Relaxed surfaces of RhBO3 (R-3c)

Miller indices refer to the conventional cell with roughly a = 4.7 Å, c = 14.4 Å. A slab's termination, or an adsorbate's site, needn't be the most stable one. Unless it was free, the lattice is the bulk crystal's, which may come from another functional.

A (10-14) slab with CO added as an adsorbate (B12CO37Rh12), relaxed in HSE06+D4 with the first 36 atoms held:
62
Lattice="4.6508 7.2102 0 -4.6508 7.2102 0 0 0 21.3009" pbc="T T F"
O 0.703 1.494 5.948
O -0.703 5.099 5.948
O 0.703 8.704 5.948
O -0.703 12.309 5.948
O -1.365 2.44 6.632
O -3.286 6.045 6.632
O 1.365 6.045 6.632
O -1.365 9.65 6.632
B 0.033 2.394 6.685
B -0.033 5.999 6.685
B 0.033 9.604 6.685
B -0.033 13.209 6.685
Rh -2.291 4.243 6.774
Rh 2.36 4.243 6.774
Rh -2.36 7.848 6.774
Rh 2.291 7.848 6.774
O 0.69 3.285 7.527
O -0.69 6.89 7.527
O 3.961 6.89 7.527
O 0.69 10.496 7.527
O -1.639 4.52 8.62
O -3.012 8.125 8.62
O 1.639 8.125 8.62
O -1.639 11.73 8.62
Rh 0 0 9.4
O -0.948 1.803 9.4
Rh 0 3.605 9.4
B -2.344 5.408 9.4
O 0.948 5.408 9.4
B 2.307 5.408 9.4
Rh 0 7.21 9.4
B -2.307 9.013 9.4
O -0.948 9.013 9.4
B 2.344 9.013 9.4
Rh 0 10.815 9.4
O 0.948 12.618 9.4
O 1.635 2.692 10.174
O -1.651 6.307 10.162
O 3.012 6.301 10.173
O 1.636 9.903 10.173
O -0.705 3.936 11.247
O -0.707 11.136 11.247
O -3.966 7.54 11.266
O 0.686 7.534 11.256
Rh 2.349 6.592 11.986
Rh -2.372 10.203 11.988
Rh 2.284 10.196 11.987
B 0.014 1.245 12.067
B -0.041 4.836 12.066
O 1.359 4.794 12.097
Rh -2.326 6.599 12.089
O -1.373 8.409 12.105
B 0.026 8.44 12.071
O 3.27 8.399 12.106
B -0.05 12.036 12.071
O 1.346 11.992 12.093
O 0.685 2.151 12.794
O -0.692 5.728 12.823
O 0.702 9.343 12.796
O -0.726 12.933 12.802
C -2.877 6.846 13.846
O -3.136 6.952 14.934
